Relaxed structures: F-43m CdSe(110) on I-42d CuGaSe2(101)

4 cells of CdSe(110) on 3 of CuGaSe2(101), with [1-11] along [1-3-1]; the film is strained by +1.3% and −2.9% in the plane and +0.5% along its normal. The learned potential PET-MAD placed the film on the substrate, for up to three pairs of terminations. DFT then relaxed up to 6 Å on each side of the interface, with the rest of the substrate held and the rest of the film rigid, and the same atoms of each slab alone.

The interface (44 Cd, 30 Cu, 30 Ga and 104 Se atoms), relaxed in r2SCAN+rVV10:
208
Lattice="8.3915 6.1885 0 -8.3915 6.1885 0 0 0 61.44" pbc="T T F"
Se -6.977 5.305 6.958
Se -1.382 5.305 6.958
Se 4.212 5.305 6.958
Se 1.314 2.914 7.969
Se -1.483 9.103 7.969
Se 4.111 9.103 7.969
Ga -5.987 7.027 8.146
Ga -0.393 7.027 8.146
Ga 5.201 7.027 8.146
Ga -2.809 4.657 8.743
Ga 2.785 4.657 8.743
Ga -0.012 10.845 8.743
Se -4.11 6.612 9.522
Se 1.484 6.612 9.522
Se 7.079 6.612 9.522
Cu 0.112 2.336 9.963
Cu -2.685 8.524 9.963
Cu 2.91 8.524 9.963
Se -1.396 4.105 10.659
Se 4.198 4.105 10.659
Se 1.401 10.294 10.659
Cu -5.627 5.978 11.275
Cu -0.032 5.978 11.275
Cu 5.562 5.978 11.275
Se 1.394 1.666 11.894
Se -1.404 7.855 11.894
Se 4.191 7.855 11.894
Ga -2.797 3.527 12.535
Ga 2.797 3.527 12.535
Ga 0 9.715 12.535
Se -4.217 5.39 13.158
Se 1.377 5.39 13.158
Se 6.971 5.39 13.158
Ga 0 1.065 13.782
Ga -2.797 7.253 13.782
Ga 2.797 7.253 13.782
Se -1.399 2.938 14.425
Se -4.196 9.126 14.425
Se 1.399 9.126 14.425
Cu -5.594 4.791 15.03
Cu 0 4.791 15.03
Cu 5.594 4.791 15.03
Se -6.971 6.654 15.654
Se -1.377 6.654 15.654
Se 4.217 6.654 15.654
Cu -2.797 2.329 16.277
Cu 2.797 2.329 16.277
Cu 0 8.518 16.277
Se -4.196 4.183 16.882
Se 1.399 4.183 16.882
Se -1.399 10.371 16.882
Ga -2.797 6.055 17.525
Ga 2.797 6.055 17.525
Ga 0 12.244 17.525
Se -1.42 1.73 18.149
Se -4.217 7.919 18.149
Se 1.377 7.919 18.149
Ga 0 3.593 18.772
Ga -2.797 9.782 18.772
Ga 2.797 9.782 18.772
Se -6.993 5.466 19.416
Se -1.399 5.466 19.416
Se 4.196 5.466 19.416
Cu -5.594 7.32 20.02
Cu 0 7.32 20.02
Cu 5.594 7.32 20.02
Se 1.42 2.994 20.644
Se -1.377 9.183 20.644
Se 4.217 9.183 20.644
Cu -2.797 4.858 21.268
Cu 2.797 4.858 21.268
Cu 0 11.046 21.268
Se -4.196 6.711 21.872
Se 1.399 6.711 21.872
Se 6.993 6.711 21.872
Ga 0 2.396 22.515
Ga -2.797 8.584 22.515
Ga 2.797 8.584 22.515
Se -1.42 4.259 23.139
Se 4.174 4.259 23.139
Se 1.377 10.447 23.139
Ga -5.594 6.122 23.763
Ga 0 6.122 23.763
Ga 5.594 6.122 23.763
Se 1.399 1.806 24.406
Se -1.399 7.995 24.406
Se 4.196 7.995 24.406
Cu -2.797 3.66 25.01
Cu 2.797 3.66 25.01
Cu 0 9.848 25.01
Se -4.174 5.523 25.634
Se 1.42 5.523 25.634
Se 7.014 5.523 25.634
Cu 0.053 1.155 26.29
Cu -2.736 7.343 26.305
Cu 2.8 7.387 26.275
Se -1.34 3.038 26.794
Se -4.199 9.173 26.827
Se 1.362 9.227 26.866
Ga -5.622 4.898 27.458
Ga 0.032 4.892 27.511
Ga 5.571 4.882 27.461
Se 4.196 6.763 28.128
Se -7.053 6.705 28.215
Se -1.342 6.791 28.191
Ga -2.74 2.441 28.662
Ga 2.811 2.388 28.727
Ga 0.05 8.67 28.847
Se -4.093 4.378 29.23
Se 1.534 4.362 29.344
Se -1.55 10.458 29.419
Cu -3.114 6.495 29.692
Cu 8.231 6.144 29.988
Cu 2.995 6.144 30.118
Se -1.431 1.91 30.558
Se 1.584 8.132 30.599
Cu -0.14 3.785 30.849
Cu 4.878 4.043 30.783
Se -4.456 8.04 30.829
Cu 2.976 9.898 31.064
Se 3.949 5.51 32.389
Se -0.136 11.556 32.452
Se -0.396 5.201 32.657
Cd -2.588 6.604 32.651
Cd -6.376 6.825 32.662
Se -4.567 4.921 32.846
Cd 6.132 6.919 32.799
Cd 1.6 6.811 32.894
Cd 3.961 3.879 34.552
Se -2.341 8.44 34.561
Cd -0.184 10.049 34.591
Se 1.87 2.289 34.716
Cd -0.308 3.773 34.853
Se -2.353 2.156 34.968
Se 1.788 8.342 34.96
Cd -4.476 3.672 35.111
Cd -2.344 7.04 36.83
Se 3.954 5.212 36.875
Cd -6.576 6.945 36.888
Se -0.199 11.423 36.89
Se -0.33 5.322 36.977
Se -4.43 5.417 37.044
Cd 1.846 6.763 37.056
Cd 6.073 6.758 37.054
Se -2.352 2.204 39.112
Se 1.844 2.204 39.112
Cd -4.449 3.794 39.112
Cd -0.254 3.794 39.112
Cd 3.942 3.794 39.112
Se -2.352 8.392 39.112
Se 1.844 8.392 39.112
Cd -0.254 9.982 39.112
Se -4.449 5.298 41.282
Se -0.254 5.298 41.282
Se 3.942 5.298 41.282
Cd -6.547 6.888 41.283
Cd -2.351 6.888 41.283
Cd 1.844 6.888 41.283
Cd 6.04 6.888 41.283
Se -0.254 11.487 41.282
Se -2.352 2.204 43.453
Se 1.844 2.204 43.453
Cd -4.449 3.794 43.453
Cd -0.254 3.794 43.453
Cd 3.942 3.794 43.453
Se -2.352 8.392 43.453
Se 1.844 8.392 43.453
Cd -0.254 9.982 43.453
Se -4.449 5.298 45.624
Se -0.254 5.298 45.624
Se 3.942 5.298 45.624
Cd -6.547 6.888 45.624
Cd -2.351 6.888 45.624
Cd 1.844 6.888 45.624
Cd 6.04 6.888 45.624
Se -0.254 11.487 45.624
Se -2.352 2.204 47.794
Se 1.844 2.204 47.794
Cd -4.449 3.794 47.794
Cd -0.254 3.794 47.794
Cd 3.942 3.794 47.794
Se -2.352 8.392 47.794
Se 1.844 8.392 47.794
Cd -0.254 9.982 47.794
Cd -6.542 6.84 49.903
Cd -2.346 6.84 49.903
Cd 1.849 6.84 49.903
Cd 6.045 6.84 49.903
Se -4.446 5.246 50.006
Se -0.25 5.246 50.006
Se 3.946 5.246 50.006
Se -0.25 11.434 50.006
Se -2.348 2.192 52.06
Se 1.848 2.192 52.06
Se -2.348 8.381 52.06
Se 1.848 8.381 52.06
Cd -4.445 3.783 52.261
Cd -0.249 3.783 52.261
Cd 3.947 3.783 52.261
Cd -0.249 9.972 52.261
Cd -6.542 6.413 53.724
Cd -2.346 6.413 53.724
Cd 1.849 6.413 53.724
Cd 6.045 6.413 53.724
Se -4.443 5.143 54.491
Se -0.248 5.142 54.491
Se 3.948 5.143 54.491
Se -0.248 11.331 54.491

The strained slab of F-43m CdSe(110) alone (44 Cd and 44 Se atoms), relaxed in r2SCAN+rVV10:
88
Lattice="8.3915 6.1885 0 -8.3915 6.1885 0 0 0 35.84" pbc="T T F"
Se -4.453 5.143 6.883
Se -0.257 5.144 6.882
Se 3.938 5.143 6.883
Se -0.257 11.332 6.883
Cd -6.551 6.418 7.646
Cd -2.356 6.418 7.646
Cd 1.84 6.418 7.646
Cd 6.036 6.417 7.646
Cd -4.453 3.79 9.115
Cd -0.257 3.79 9.115
Cd 3.939 3.79 9.116
Cd -0.257 9.978 9.115
Se -2.356 2.198 9.312
Se 1.839 2.198 9.312
Se -2.356 8.386 9.312
Se 1.84 8.386 9.312
Se -4.457 5.254 11.37
Se -0.261 5.253 11.37
Se 3.935 5.254 11.37
Se -0.261 11.442 11.37
Cd -6.554 6.847 11.467
Cd -2.357 6.847 11.467
Cd 1.838 6.847 11.467
Cd 6.034 6.847 11.467
Se -2.363 2.209 13.579
Se 1.833 2.209 13.579
Cd -4.46 3.799 13.579
Cd -0.265 3.799 13.579
Cd 3.931 3.799 13.579
Se -2.363 8.398 13.579
Se 1.833 8.398 13.579
Cd -0.265 9.988 13.579
Se -4.46 5.303 15.749
Se -0.265 5.303 15.749
Se 3.931 5.303 15.749
Cd -6.558 6.894 15.749
Cd -2.362 6.894 15.749
Cd 1.833 6.893 15.749
Cd 6.029 6.894 15.749
Se -0.265 11.492 15.749
Se -2.363 2.209 17.92
Se 1.833 2.209 17.92
Cd -4.46 3.799 17.92
Cd -0.265 3.799 17.92
Cd 3.931 3.799 17.92
Se -2.363 8.398 17.92
Se 1.833 8.398 17.92
Cd -0.265 9.988 17.92
Se -4.46 5.303 20.091
Se -0.265 5.303 20.091
Se 3.931 5.303 20.091
Cd -6.558 6.894 20.091
Cd -2.362 6.894 20.091
Cd 1.833 6.893 20.091
Cd 6.029 6.894 20.091
Se -0.265 11.492 20.091
Se -2.363 2.209 22.261
Se 1.833 2.209 22.261
Cd -4.46 3.799 22.261
Cd -0.265 3.799 22.261
Cd 3.931 3.799 22.261
Se -2.363 8.398 22.261
Se 1.833 8.398 22.261
Cd -0.265 9.988 22.261
Cd -6.553 6.845 24.369
Cd -2.358 6.845 24.369
Cd 1.838 6.845 24.369
Cd 6.034 6.845 24.369
Se -4.457 5.251 24.472
Se -0.261 5.251 24.472
Se 3.935 5.251 24.472
Se -0.261 11.44 24.472
Se -2.359 2.197 26.527
Se 1.837 2.197 26.527
Se -2.359 8.386 26.527
Se 1.837 8.386 26.527
Cd -4.456 3.788 26.728
Cd -0.26 3.788 26.728
Cd 3.936 3.788 26.728
Cd -0.26 9.977 26.728
Cd -6.553 6.418 28.191
Cd -2.357 6.418 28.191
Cd 1.838 6.418 28.191
Cd 6.034 6.418 28.191
Se -4.455 5.148 28.958
Se -0.259 5.148 28.958
Se 3.937 5.148 28.958
Se -0.259 11.336 28.958

The interface (44 Cd, 30 Cu, 30 Ga and 104 Se atoms), relaxed in r2SCAN+rVV10:
208
Lattice="8.3915 6.1885 0 -8.3915 6.1885 0 0 0 60.48" pbc="T T F"
Se -1.78 1.667 6.521
Se -4.577 7.855 6.521
Se 1.018 7.855 6.521
Cu -0.081 0.382 7.212
Cu -2.878 6.571 7.212
Cu 2.717 6.571 7.212
Cu -0.322 2.949 7.807
Cu -3.119 9.137 7.807
Cu 2.475 9.137 7.807
Se -6.889 5.226 8.104
Se -1.294 5.226 8.104
Se 4.3 5.226 8.104
Ga -5.51 7.199 8.613
Ga 0.085 7.199 8.613
Ga 5.679 7.199 8.613
Se 1.42 2.841 9.358
Se -1.377 9.029 9.358
Se 4.217 9.029 9.358
Ga -2.793 4.752 9.954
Ga 2.802 4.752 9.954
Ga 0.004 10.941 9.954
Se -4.199 6.607 10.593
Se 1.395 6.607 10.593
Se 6.989 6.607 10.593
Cu -0.005 2.265 11.196
Cu -2.803 8.454 11.196
Cu 2.792 8.454 11.196
Se -1.377 4.126 11.82
Se 4.217 4.126 11.82
Se 1.42 10.314 11.82
Cu -5.594 5.989 12.443
Cu 0 5.989 12.443
Cu 5.594 5.989 12.443
Se 1.399 1.654 13.048
Se -1.399 7.842 13.048
Se 4.196 7.842 13.048
Ga -2.797 3.527 13.691
Ga 2.797 3.527 13.691
Ga 0 9.715 13.691
Se -4.217 5.39 14.315
Se 1.377 5.39 14.315
Se 6.971 5.39 14.315
Ga 0 1.065 14.939
Ga -2.797 7.253 14.939
Ga 2.797 7.253 14.939
Se -1.399 2.938 15.582
Se -4.196 9.126 15.582
Se 1.399 9.126 15.582
Cu -5.594 4.791 16.186
Cu 0 4.791 16.186
Cu 5.594 4.791 16.186
Se -6.971 6.654 16.81
Se -1.377 6.654 16.81
Se 4.217 6.654 16.81
Cu -2.797 2.329 17.434
Cu 2.797 2.329 17.434
Cu 0 8.518 17.434
Se -4.196 4.183 18.038
Se 1.399 4.183 18.038
Se -1.399 10.371 18.038
Ga -2.797 6.055 18.681
Ga 2.797 6.055 18.681
Ga 0 12.244 18.681
Se -1.42 1.73 19.305
Se -4.217 7.919 19.305
Se 1.377 7.919 19.305
Ga 0 3.593 19.929
Ga -2.797 9.782 19.929
Ga 2.797 9.782 19.929
Se -6.993 5.466 20.572
Se -1.399 5.466 20.572
Se 4.196 5.466 20.572
Cu -5.594 7.32 21.176
Cu 0 7.32 21.176
Cu 5.594 7.32 21.176
Se 1.42 2.994 21.8
Se -1.377 9.183 21.8
Se 4.217 9.183 21.8
Cu -2.797 4.858 22.424
Cu 2.797 4.858 22.424
Cu 0 11.046 22.424
Se -4.196 6.711 23.028
Se 1.399 6.711 23.028
Se 6.993 6.711 23.028
Ga 0 2.396 23.671
Ga -2.797 8.584 23.671
Ga 2.797 8.584 23.671
Se -1.42 4.259 24.295
Se 4.174 4.259 24.295
Se 1.377 10.447 24.295
Ga -5.594 6.122 24.919
Ga 0 6.122 24.919
Ga 5.594 6.122 24.919
Se 1.373 1.789 25.589
Se -1.364 8.021 25.553
Se 4.213 8.015 25.55
Cu 2.787 3.63 26.135
Cu 0.037 9.868 26.202
Cu -2.665 3.583 26.261
Se -4.101 5.485 26.712
Se 1.408 5.484 26.754
Se 7.053 5.565 26.769
Cu 2.691 7.419 27.285
Cu -2.799 7.373 27.35
Cu 0.014 1.232 27.516
Se -4.144 9.257 27.936
Se 1.445 9.317 28.069
Se -1.435 3.001 28.253
Ga -5.495 5.044 28.611
Ga 5.573 5.001 28.578
Ga 0.053 4.896 28.673
Se 4.048 6.789 29.13
Se -1.341 6.829 29.17
Se -6.904 6.814 29.327
Ga 2.915 2.527 29.86
Ga -0.02 8.789 29.918
Ga -3.113 2.475 30.055
Se 1.455 4.339 30.537
Se -1.58 10.514 30.491
Se -4.21 4.54 30.571
Cd -2.039 6.358 31.727
Cd 2.743 6.386 31.733
Se -4.094 8.12 31.872
Se 0.504 7.833 32.073
Se 0.233 1.727 32.245
Se 4.965 7.713 32.335
Cd -6.06 6.431 32.404
Cd 7.002 6.011 32.589
Se -1.726 5.073 34.047
Se 2.448 5.003 34.135
Cd 4.359 3.256 34.221
Cd 0.353 3.389 34.203
Cd -3.655 3.318 34.259
Se -5.883 4.73 34.348
Cd 0.475 9.264 34.298
Se -1.726 10.672 34.608
Se 0.361 1.822 36.383
Cd -5.991 6.347 36.444
Cd 2.551 6.302 36.407
Cd -1.771 6.35 36.396
Se -3.889 7.919 36.392
Se 4.607 7.956 36.406
Cd 6.702 6.377 36.458
Se 0.408 7.827 36.492
Cd -3.828 3.237 38.586
Cd 0.368 3.237 38.586
Se -5.926 4.828 38.586
Se -1.73 4.828 38.586
Se 2.465 4.828 38.586
Cd -3.828 9.426 38.586
Cd 0.368 9.426 38.586
Se -1.73 11.016 38.586
Se 0.368 1.733 40.756
Cd -5.926 6.332 40.756
Cd -1.73 6.332 40.756
Cd 2.466 6.332 40.756
Cd 6.661 6.332 40.756
Se -3.828 7.922 40.756
Se 0.368 7.922 40.756
Se 4.563 7.922 40.756
Cd -3.828 3.237 42.927
Cd 0.368 3.237 42.927
Se -5.926 4.828 42.927
Se -1.73 4.828 42.927
Se 2.465 4.828 42.927
Cd -3.828 9.426 42.927
Cd 0.368 9.426 42.927
Se -1.73 11.016 42.927
Se 0.368 1.733 45.098
Cd -5.926 6.332 45.098
Cd -1.73 6.332 45.098
Cd 2.466 6.332 45.098
Cd 6.661 6.332 45.098
Se -3.828 7.922 45.098
Se 0.368 7.922 45.098
Se 4.563 7.922 45.098
Cd -3.828 3.237 47.268
Cd 0.368 3.237 47.268
Se -5.926 4.828 47.268
Se -1.73 4.828 47.268
Se 2.465 4.828 47.268
Cd -3.828 9.426 47.268
Cd 0.368 9.426 47.268
Se -1.73 11.016 47.268
Cd -5.921 6.38 49.377
Cd -1.725 6.38 49.377
Cd 2.47 6.38 49.377
Cd 6.666 6.38 49.377
Se 0.371 1.786 49.479
Se -3.824 7.974 49.479
Se 0.371 7.974 49.479
Se 4.567 7.974 49.479
Se -5.922 4.839 51.534
Se -1.727 4.839 51.534
Se 2.469 4.839 51.534
Se -1.727 11.028 51.534
Cd -3.823 3.248 51.735
Cd 0.372 3.248 51.735
Cd -3.823 9.437 51.735
Cd 0.372 9.437 51.735
Cd -5.921 6.807 53.198
Cd -1.725 6.807 53.198
Cd 2.471 6.807 53.198
Cd 6.666 6.807 53.198
Se 0.374 1.889 53.965
Se -3.822 8.078 53.965
Se 0.374 8.078 53.965
Se 4.569 8.078 53.965
